Relaxed surfaces of Ba7ZrB6O18 (R-3)

Miller indices refer to the conventional cell with roughly a = 13.1 Å, c = 9.7 Å. A slab's termination, or an adsorbate's site, needn't be the most stable one. Unless it was free, the lattice is the bulk crystal's, which may come from another functional.

A (10-11) slab (12 B, 14 Ba, 36 O and 2 Zr atoms), relaxed in r2SCAN+rVV10 with the first 23 atoms held:
64
Lattice="8.1846 0 0 -2.1858 7.8873 0 0 0 29.7207" pbc="T T F"
Ba 0.132 5.623 12.146
O 5.744 6.788 12.358
O 2.814 0.333 12.541
O 6.463 3.174 12.541
Ba 5.383 0.534 12.893
O 2.467 5.847 13.663
B 6.053 7.161 13.688
O 3.685 3.803 14.01
O 7.754 0.476 14.128
Ba 1.627 2.139 14.069
B 3.2 5.005 14.45
O -1.399 6.319 14.476
Ba 6.056 3.745 15.245
O 4.976 1.105 15.597
O 0.44 3.946 15.597
O 3.509 5.378 15.78
Ba 0.936 6.543 15.993
O 2.681 1.2 16.308
B 3.969 1.663 16.333
Ba 5.076 7.769 16.612
B 0.543 3.471 16.877
O 4.246 2.757 17.187
O -0.264 2.487 17.374
Ba -0.131 6.473 8.096
O 2.244 7.107 8.317
O -0.934 3.933 8.392
O 8.09 0.316 8.508
Ba 5.6 1.475 8.693
O 4.906 3.879 8.996
B 6.142 4.415 9.053
Ba 1.251 2.711 9.34
B 2.582 6.434 9.463
O 1.845 5.365 9.921
O 6.357 5.543 9.897
O 3.664 6.924 10.238
Zr 5.698 7.49 10.322
O 1.794 0.106 10.415
O 3.514 1.752 10.72
O 7.166 1.513 10.944
B 2.734 0.753 11.241
Ba 4.164 4.41 11.487
B 7.448 2.607 11.789
O 0.563 3.066 11.772
O 1.514 4.082 17.703
Zr 3.555 4.639 17.741
O 5.566 5.217 17.798
O -0.861 6.845 18.021
O 2.974 6.549 18.277
B 6.534 5.88 18.586
Ba 2.02 1.52 18.852
B 3.161 7.641 19.176
O 6.632 0.108 19.489
O 4.228 0.381 19.619
Ba 6.017 2.755 19.58
O 3.414 3.899 19.683
O -1.505 5.478 19.881
Ba 1.061 5.595 20.055
O 0.393 2.953 20.853
B 3.753 4.309 21.031
O 3.033 5.353 21.547
B 0.531 1.964 21.629
O 4.878 3.848 21.588
Ba 5.241 6.565 21.68
O 0.68 0.888 22.249

A (11-20) slab (12 B, 14 Ba, 36 O and 2 Zr atoms), relaxed in r2SCAN+rVV10 with the first 22 atoms held:
64
Lattice="8.1846 0 0 3.8129 8.8929 0 0 0 28.9115" pbc="T T F"
O 2.619 2.923 12.446
O 9.94 8.004 12.606
O 6.293 2.926 12.774
O 3.349 0.679 12.914
B 2.342 1.601 12.868
O 10.116 5.654 12.909
O 1.054 1.32 13.237
B 10.425 6.962 13.351
Ba 4.504 4.821 13.751
Ba 8.549 3.619 14.415
O 6.839 6.201 14.421
Ba 5.634 0.828 14.497
O 11.157 7.138 14.49
Ba 5.308 8.518 15.16
B 7.572 6.377 15.561
O 4.945 3.127 15.675
B 3.657 2.845 16.044
O 2.65 3.768 15.997
O 7.881 7.686 16.002
O 7.89 1.521 16.137
O 8.057 5.336 16.305
O 3.38 1.523 16.465
O 8.861 1.714 8.028
Ba 5.013 7.888 8.066
Ba 7.696 4.093 8.776
B 1.505 1.806 9.09
O 11.066 7.475 9.063
O 5.76 5.794 9.525
B 9.795 7.282 9.534
O 2.045 0.687 9.706
O 1.819 3.059 9.657
O 8.914 8.281 9.776
O 9.414 5.941 9.896
O 6.83 2.502 10.479
Ba 4.339 1.768 10.6
B 4.896 5.771 10.601
O 3.991 4.705 10.788
Ba 7.972 0.142 11.204
Zr 1.996 4.478 11.158
O 4.942 6.717 11.594
B 7.039 3.19 11.658
O 8.067 4.149 11.651
Ba 7.561 7.014 11.782
Ba 10.435 6.325 17.129
O 6.116 0.298 17.261
B 7.144 1.257 17.254
O 4.869 6.622 17.318
Ba 6.211 4.305 17.707
Zr 7.816 8.861 17.754
O 5.821 8.635 18.124
Ba 1.66 2.679 18.311
B 4.915 7.569 18.31
O 7.354 1.944 18.432
O 8.583 7.398 19.016
O 9.082 5.058 19.135
O 3.954 3.759 19.205
O 4.18 1.387 19.254
B 8.201 6.057 19.377
O 4.051 7.545 19.387
B 4.493 2.641 19.821
O 6.93 5.864 19.848
Ba 6.487 0.354 20.135
Ba 4.799 5.451 20.845
O 5.322 2.733 20.884

A (3-2-12) slab (24 B, 28 Ba, 72 O and 4 Zr atoms), relaxed in r2SCAN+rVV10 with the first 58 atoms held:
128
Lattice="9.9093 0 0 3.6107 14.9568 0 0 0 29.1497" pbc="T T F"
O 2.063 3.093 12.108
B 5.26 10.729 12.06
Ba 7.912 1.397 12.317
B 3.065 7.509 12.406
O 9.785 14.118 12.391
O 12.121 13.546 12.453
O 2.839 6.17 12.555
O 8.869 7.222 12.614
O 7.503 4.125 12.69
Ba 10.257 4.941 12.746
Ba 8.166 11.561 12.919
B 10.85 13.342 12.909
Zr 4.493 0.264 12.975
B 1.748 2.143 13.042
Ba 4.431 3.925 13.031
Ba 6.299 7.743 12.975
Ba 12.249 10.544 13.205
O 3.728 8.263 13.336
O 5.095 11.36 13.261
O 9.759 9.315 13.395
O 0.476 1.939 13.498
B 9.532 7.976 13.545
O 2.812 1.367 13.559
Ba 4.685 14.089 13.634
O 10.534 12.392 13.842
B 7.337 4.756 13.89
O 6.189 5.417 14.235
O 5.566 1.482 14.298
O 7.536 13.855 14.457
O 10.016 7.305 14.693
O 7.752 0.786 14.915
O 8.375 4.721 14.851
B 6.604 1.447 15.26
O 7.018 8.768 15.307
Ba 2.958 7.071 15.516
O 1.22 4.836 15.59
B 8.02 13.184 15.605
O 3.556 4.264 15.652
O 7.793 11.845 15.755
O 3.914 12.897 15.813
O 2.548 9.8 15.889
Ba 5.303 10.616 15.945
Ba 9.51 2.279 16.119
B 2.284 4.06 16.108
Zr 9.448 5.939 16.174
B 6.702 7.818 16.241
Ba 9.385 9.6 16.23
Ba 11.253 13.418 16.174
Ba 3.684 1.262 16.404
O 6.439 2.079 16.46
O 8.683 13.938 16.536
O 1.193 0.033 16.594
O 5.431 7.614 16.697
B 4.577 13.651 16.744
Ba 6.029 4.807 16.833
O 7.767 7.042 16.759
O 1.968 3.11 17.042
B 12.292 10.431 17.089
O 1.211 4.333 8.422
O 9.114 5.778 8.458
O 5.033 9.342 8.696
O 6.811 2.079 8.761
B 10.207 5.178 8.988
Ba 7.126 10.897 9.122
O 10.5 12.417 9.142
B 7.934 1.72 9.42
O 6.972 8.061 9.435
B 5.663 8.246 9.38
O 11.69 10.343 9.428
Ba 9.194 14.76 9.381
O 3.807 1.763 9.457
Ba 1.265 2.02 9.646
Ba 7.175 4.565 9.582
B 10.475 11.154 9.594
O 6.196 13.17 9.57
O 8.242 0.383 9.652
Ba 3.055 5.419 9.809
Ba 12.966 13.164 9.891
Zr 3.412 9.34 9.973
O 8.716 2.661 10.095
O 4.69 7.555 10.106
Ba 9.47 7.899 10.155
O 9.421 10.573 10.236
O 10.508 5.558 10.338
B 4.534 2.395 10.392
O 4.786 3.747 10.449
B 6.052 13.92 10.703
O 4.9 14.602 11
O 4.115 10.752 11.175
O 2.431 8.228 11.344
O 5.062 1.606 11.473
O 6.381 10.133 11.608
O 7.09 13.943 11.659
O 10.462 7.217 17.491
O 11.171 11.027 17.542
O 8.879 4.598 17.677
O 5.212 12.932 17.806
O 3.528 10.408 17.974
O 2.742 6.558 18.149
B 11.5 7.24 18.447
O 9.155 2.457 18.701
O 3.433 0.646 18.812
B 9.407 3.808 18.757
O 8.131 10.587 18.913
Ba 8.082 13.261 18.995
O 12.862 13.605 19.043
O 5.225 3.542 19.054
Zr 4.231 11.82 19.177
Ba 0.977 0.785 19.341
Ba 4.586 7.996 19.258
Ba 2.767 4.184 19.504
O 5.699 5.82 19.498
Ba 6.766 1.639 19.568
O 11.356 7.99 19.58
B 7.077 10.006 19.555
O 10.134 4.44 19.692
B 6.007 4.484 19.73
O 5.862 10.817 19.722
O 10.58 13.099 19.715
Ba 8.358 6.4 19.769
B 11.889 12.914 19.77
O 7.051 8.743 20.008
Ba 10.426 10.263 20.028
B 3.734 1.026 20.162
O 7.13 4.124 20.389
O 12.519 11.818 20.454
O 4.827 0.425 20.692
O 2.82 1.871 20.728

A (4-3-11) slab (24 B, 28 Ba, 72 O and 4 Zr atoms), relaxed in r2SCAN+rVV10 with the first 50 atoms held:
128
Lattice="9.9093 0 0 2.2668 16.0698 0 0 0 28.7477" pbc="T T F"
O 9.433 7.79 12.021
Ba 8.565 4.074 12.25
B 6.183 14.626 12.157
B 3.306 9.591 12.342
O 4.344 8.631 12.4
Ba 6.226 10.748 12.417
O 7.697 0.357 12.479
B 1.89 3.529 12.537
O 4.848 5.825 12.52
B 8.969 0.83 12.637
O 7.097 7.907 12.585
Ba 1.997 6.667 12.675
O 5.995 3.764 12.803
O 6.018 13.491 12.901
O 2.157 9.312 13.033
Ba 9.089 13.85 13.067
O 9.285 1.85 13.494
O 8.716 11.055 13.622
Zr 5.416 7.431 13.739
O 2.116 3.806 13.855
O 11.457 13.011 13.983
Ba 1.743 1.011 14.41
O 8.675 5.55 14.444
O 4.815 1.37 14.576
O 4.837 11.098 14.675
Ba 8.835 8.194 14.803
B 11.772 14.032 14.84
O 3.735 6.955 14.893
B 8.943 11.332 14.94
O 5.984 9.036 14.957
O 3.135 14.505 14.999
Ba 4.607 4.114 15.06
B 7.527 5.27 15.135
O 6.489 6.23 15.077
Ba 2.267 10.788 15.227
B 4.649 0.236 15.32
Ba 7.569 1.393 15.395
O 7.954 15.346 15.377
O 1.399 7.071 15.456
B 5.5 10.244 15.514
O 8.459 12.54 15.498
B 2.671 7.544 15.615
O 10.708 14.621 15.562
Ba 5.608 13.382 15.652
O 9.606 10.478 15.78
O 7.361 4.136 15.878
Ba 10.433 4.495 16.045
O 5.768 16.026 16.011
O 2.986 8.565 16.471
O 10.06 1.7 16.6
O 7.036 6.043 8.295
Ba 6.713 3.827 8.422
O 10.336 13.713 8.481
O 5.924 15.16 8.568
O 3.549 8.236 8.693
O 9.756 4.073 8.846
Ba 3.59 10.722 8.808
B 4.303 0.278 9.036
O 5.642 0.372 8.961
Ba 9.388 6.676 9.074
O 6.2 9.596 9.087
Ba 7.87 13.597 9.197
B 4.886 14.39 9.198
B 2.395 7.845 9.317
O 5.088 13.076 9.382
B 9.51 2.894 9.466
Ba 2.512 4.021 9.539
O 1.348 8.737 9.483
B 7.154 10.274 9.513
O 3.502 1.231 9.641
O 0.616 1.928 9.605
B 10.78 13.088 9.606
O 1.785 12.09 9.701
O 3.785 15.085 9.673
Ba 10.541 16.022 9.713
O 2.289 6.54 9.819
O 8.277 2.572 9.995
Ba 5.421 7.038 9.95
O 8.027 10.985 10.085
O 5.063 4.303 10.642
Zr 1.787 0.737 10.784
O 10.234 13.535 10.832
O 7.86 6.259 11.075
Ba 10.419 10.321 11.303
O 7.311 14.857 11.423
O 3.531 10.735 11.628
O 1.221 4.366 11.695
Ba 5.231 1.46 11.835
O 0.116 0.212 11.927
B 8.167 7.302 11.891
Ba 3.178 13.387 11.856
O 2.414 2.339 11.98
B 5.32 4.615 11.965
O 5.174 15.617 12.144
Zr 9.07 14.079 16.726
O 5.843 10.575 16.801
O 2.82 3.724 17.044
O 2.707 12.534 17.438
Ba 5.475 7.699 17.453
Ba 2.591 15.123 17.694
O 4.511 5.224 17.823
O 9.519 15.783 17.849
B 9.972 2.199 17.876
O 7.811 6.388 17.934
O 10.303 12.903 17.86
O 7.349 13.612 17.864
O 5.961 1.723 17.992
B 11.438 12.069 17.981
O 9.222 3.345 18.106
B 3.379 4.5 18.062
O 9.262 8.264 18.132
Ba 8.637 10.703 18.083
B 9.026 6.908 18.222
B 6.137 0.417 18.254
Ba 3.255 1.464 18.287
B 6.593 14.623 18.446
O 5.253 14.607 18.534
Ba 6.835 4.171 18.572
O 10.114 6.03 18.561
O 11.327 10.853 18.568
Ba 1.955 8.191 18.795
O 0.807 1.789 18.948
Ba 4.421 11.24 18.949
O 7.327 15.778 18.874
O 4.301 8.992 19.232
O 2.783 4.397 19.322
Zr 0.692 4.204 19.512
O 9.822 4.306 21.109

A (10-11) slab (24 B, 28 Ba, 72 O and 4 Zr atoms), relaxed in r2SCAN+rVV10:
128
Lattice="8.1846 0 0 3.8129 15.7746 0 0 0 30.5558" pbc="T T F"
O 7.533 9.188 7.327
O 5.37 5.069 7.833
O 10.272 10.674 8.234
Zr 8.257 10.57 8.292
B 5.08 4.09 8.542
O 8.6 4.838 8.691
Ba 6.928 7.018 8.743
O 7.065 12.193 8.651
O 3.519 12.498 9.03
B 2.791 11.377 9.231
Ba 4.251 14.887 9.153
O 2.667 5.667 9.304
O 8.702 13.848 9.307
O 4.972 3.114 9.365
B 9.492 5.584 9.402
B 7.438 13.354 9.353
Ba 2.497 8.264 9.913
Ba 4.308 0.494 9.962
O 8.066 9.524 10.026
O 6.465 13.979 10.126
O 1.635 1.294 10.22
Ba 7.728 3.221 10.41
O 8.895 6.456 10.359
O 2.749 10.827 10.503
Ba 5.381 11.311 10.652
O 6.684 0.747 11.233
O 4.729 8.786 11.228
B 2.138 1.948 11.321
O 5.861 6.659 11.273
B 8.332 9.986 11.341
Ba 3.784 4.883 11.441
Ba 9.84 12.957 11.575
O 3.717 14.608 11.571
O 1.726 3.223 11.666
O 7.848 11.224 11.677
B 5.443 7.812 11.861
B 7.537 0.007 12.018
O 3.099 1.338 12.125
O 8.97 9.172 12.221
Ba 8.246 6.612 12.778
Ba 6.025 14.56 12.898
O 2.725 6.76 13.016
O 7.124 3.942 13.066
O 8.603 14.716 13.122
O 5.771 8.05 13.236
O 7.873 0.413 13.327
O 5.021 11.91 13.257
Ba 3.152 9.434 13.484
Ba 5.315 1.518 13.662
O 4.831 4.07 13.781
B 6.129 4.503 13.816
O 10.877 11.985 13.854
B 3.969 12.455 13.943
Ba 1.261 2.779 14.187
Ba 7.326 10.63 14.166
B 2.781 6.313 14.305
B 8.719 14.244 14.402
O 6.43 5.55 14.725
O 1.939 5.358 14.812
O 4.208 13.555 14.804
O 7.913 13.266 14.909
O 3.724 6.916 15.18
Zr 5.738 7.472 15.206
O 9.703 14.85 15.221
O 7.734 8.077 15.335
Zr 11.7 15.455 15.35
O 1.716 0.237 15.375
O 9.525 9.661 15.647
O 3.501 1.795 15.744
O 7.195 1.602 15.831
O 5.046 9.372 15.751
B 8.718 8.683 16.154
B 2.659 0.839 16.25
Ba 4.179 4.373 16.369
Ba 10.112 12.297 16.39
B 5.284 10.472 16.612
B 7.496 2.65 16.74
O 6.561 10.943 16.702
O 8.793 3.083 16.775
Ba 8.309 5.634 16.894
Ba 6.101 13.493 17.072
O 5.752 6.74 17.229
O 4.232 11.017 17.299
O 11.667 14.878 17.32
O 8.834 8.211 17.434
O 2.715 0.393 17.54
O 6.501 3.211 17.49
Ba 3.228 8.367 17.658
Ba 5.379 0.541 17.778
O 8.468 13.755 18.335
O 2.341 5.814 18.431
B 6.088 7.145 18.538
B 3.81 15.115 18.695
O 3.714 3.93 18.889
O 9.59 11.703 18.879
O 5.536 8.319 18.985
Ba 7.597 9.97 18.981
Ba 1.656 2.27 19.115
B 3.303 5.205 19.235
B 9.106 12.941 19.215
O 7.763 0.494 19.283
O 6.941 6.406 19.323
O 4.524 14.141 19.328
Ba 3.872 11.616 19.903
Ba 5.896 3.932 20.146
O 6.504 12.101 20.053
O 4.73 0.696 20.197
O 3.805 5.859 20.336
O 2.788 8.948 20.43
O 9.372 13.403 20.529
Ba 9.316 6.658 20.594
Ba 6.756 14.663 20.643
B 4.133 1.569 21.153
O 8.652 4.039 21.191
O 8.735 9.08 21.248
B 9.999 9.574 21.203
O 2.773 1.486 21.251
B 6.462 11.551 21.325
Ba 5.002 8.041 21.403
O 5.734 10.429 21.526
Ba 6.697 0.134 21.813
O 5.024 2.314 21.865
O 10.373 10.734 21.905
B 8.544 3.063 22.014
O 7.165 12.253 22.322
Zr 9.181 12.358 22.264
O 8.255 2.084 22.722
O 9.905 13.74 23.229

A (10-11) slab (18 B, 21 Ba, 54 O and 3 Zr atoms), relaxed in r2SCAN+rVV10 with the first 41 atoms held:
96
Lattice="8.1846 0 0 -2.1858 7.8873 0 0 0 37.0658" pbc="T T F"
O 3.685 3.803 14.01
O 7.754 0.476 14.128
Ba 1.627 2.139 14.069
B 3.2 5.005 14.45
O -1.399 6.319 14.476
Ba 6.056 3.745 15.245
O 4.976 1.105 15.597
O 0.44 3.946 15.597
O 3.509 5.378 15.78
Ba 0.936 6.543 15.993
O 2.681 1.2 16.308
B 3.969 1.663 16.333
Ba 5.076 7.769 16.612
B 0.543 3.471 16.877
O 4.246 2.757 17.187
O -0.264 2.487 17.374
O 1.523 4.063 17.709
Zr 3.534 4.646 17.742
O 5.544 5.229 17.774
O -0.853 6.805 18.109
O 2.821 6.535 18.296
B 6.524 5.821 18.606
Ba 1.992 1.523 18.871
O 6.572 0.205 19.175
B 3.098 7.629 19.151
Ba 6.131 2.749 19.491
O 3.558 3.914 19.703
O 4.277 0.3 19.886
O 6.627 5.346 19.886
Ba 1.012 5.547 20.238
O 0.281 2.973 21.008
B 3.867 4.287 21.033
O 1.499 0.929 21.355
Ba 5.44 7.153 21.414
O 3.382 5.489 21.473
B 1.014 2.132 21.796
O 4.6 3.445 21.821
Ba 3.87 0.871 22.59
O 6.439 1.072 22.942
O 0.604 6.118 22.942
O 1.323 2.504 23.125
Ba -0.129 6.455 8.122
O 2.239 7.108 8.325
O -0.938 3.921 8.415
O 8.097 0.3 8.524
Ba 5.598 1.47 8.71
O 4.901 3.872 9.009
B 6.137 4.405 9.073
Ba 1.257 2.704 9.353
B 2.576 6.434 9.471
O 1.839 5.366 9.928
O 6.351 5.532 9.92
O 3.661 6.923 10.242
Zr 5.695 7.481 10.333
O 1.781 0.082 10.473
O 3.511 1.731 10.72
O 7.187 1.508 10.958
B 2.741 0.74 11.27
Ba 4.14 4.404 11.491
B -0.714 2.607 11.796
O 0.583 3.074 11.771
Ba 0.084 5.625 12.198
O 5.673 6.747 12.388
O 2.848 0.336 12.574
O 6.493 3.175 12.552
Ba 5.406 0.514 12.909
O 2.454 5.839 13.665
B 6.025 7.145 13.686
Ba 6.944 3.683 23.309
O -1.683 6.238 23.686
B -0.388 6.685 23.692
Ba 2.885 4.933 23.997
B 6.548 0.604 24.224
O -0.092 7.775 24.538
O 3.58 7.492 24.73
O 7.52 1.224 25.045
Zr 1.376 1.773 25.085
O 3.386 2.354 25.141
O 5.149 3.977 25.362
O 0.802 3.685 25.628
B 4.356 3.015 25.928
Ba 5.845 6.54 26.209
B 0.985 4.774 26.532
O 2.27 5.135 26.839
Ba 1.653 7.783 26.937
O 1.235 1.034 27.029
O -0.134 5.396 26.98
O 4.498 2.616 27.225
Ba 7.064 2.732 27.395
O 6.394 0.093 28.209
B 1.572 1.449 28.375
O 2.695 0.988 28.936
O 0.853 2.496 28.887
Ba 3.064 3.702 29.029
B 4.358 6.985 28.976
O 4.52 5.904 29.584

A (11-20) slab (18 B, 21 Ba, 54 O and 3 Zr atoms), relaxed in r2SCAN+rVV10 with the first 38 atoms held:
96
Lattice="8.1846 0 0 3.8129 8.8929 0 0 0 35.426" pbc="T T F"
Ba 4.504 4.821 13.751
Ba 8.549 3.619 14.415
O 6.839 6.201 14.421
Ba 5.634 0.828 14.497
O 11.157 7.138 14.49
Ba 5.308 8.518 15.16
B 7.572 6.377 15.561
O 4.945 3.127 15.675
B 3.657 2.845 16.044
O 2.65 3.768 15.997
O 7.881 7.686 16.002
O 7.89 1.521 16.137
O 8.057 5.336 16.305
O 3.38 1.523 16.465
Ba 10.427 6.323 17.05
O 4.812 6.727 17.082
B 7.083 1.376 17.23
O 6.103 0.356 17.25
Zr 4.092 0 17.713
Ba 5.999 4.446 17.713
B 4.915 7.517 18.196
O 5.894 8.537 18.176
O 7.186 2.166 18.344
Ba 1.57 2.57 18.376
O 8.617 7.37 18.961
O 3.941 3.557 19.12
O 4.108 7.372 19.289
O 4.117 1.207 19.423
O 9.348 5.125 19.429
B 8.341 6.048 19.382
O 7.053 5.766 19.751
B 4.426 2.516 19.865
Ba 6.69 0.375 20.266
O 0.84 1.755 20.936
Ba 6.363 8.065 20.929
O 5.159 2.692 21.005
Ba 3.449 5.274 21.011
Ba 7.493 4.071 21.675
O 8.868 1.627 8.084
Ba 5.015 7.819 8.098
Ba 7.7 4.008 8.794
O 11.046 7.391 9.032
B 1.502 1.715 9.156
O 5.749 5.694 9.517
B 9.788 7.214 9.539
O 1.818 2.971 9.719
O 2.03 0.597 9.779
O 8.941 8.235 9.823
O 9.398 5.881 9.913
O 6.824 2.437 10.508
B 4.877 5.681 10.587
Ba 4.316 1.722 10.668
O 3.985 4.607 10.794
Ba 7.889 0.044 11.22
Zr 1.982 4.422 11.186
O 8.058 4.114 11.645
O 4.9 6.654 11.555
B 7.039 3.145 11.671
Ba 7.511 6.983 11.775
O 2.564 2.905 12.55
O 9.814 7.945 12.685
O 6.302 2.907 12.795
B 2.266 1.572 12.899
O 10.156 5.608 12.919
O 3.288 0.66 12.962
O 0.967 1.262 13.193
B 10.385 6.92 13.385
B 1.613 1.973 22.041
O 11.031 7.631 22.233
O 1.841 3.285 22.507
B 9.731 7.321 22.527
O 8.71 8.233 22.464
O 5.695 5.986 22.631
O 2.183 0.948 22.741
O 9.434 5.988 22.876
Ba 4.487 1.91 23.651
O 3.939 4.778 23.781
B 4.958 5.748 23.754
O 7.098 2.239 23.871
Zr 10.016 4.471 24.24
Ba 4.108 8.849 24.206
O 8.012 4.286 24.632
B 7.121 3.212 24.839
Ba 7.682 7.171 24.758
O 5.174 6.456 24.918
O 2.599 3.012 25.513
O 3.056 0.658 25.603
O 9.967 8.296 25.647
O 10.179 5.922 25.707
B 2.21 1.679 25.887
O 6.249 3.199 25.909
B 10.496 7.178 26.27
O 0.952 1.502 26.394
Ba 4.298 4.885 26.632
Ba 6.982 1.074 27.328
O 3.129 7.266 27.342
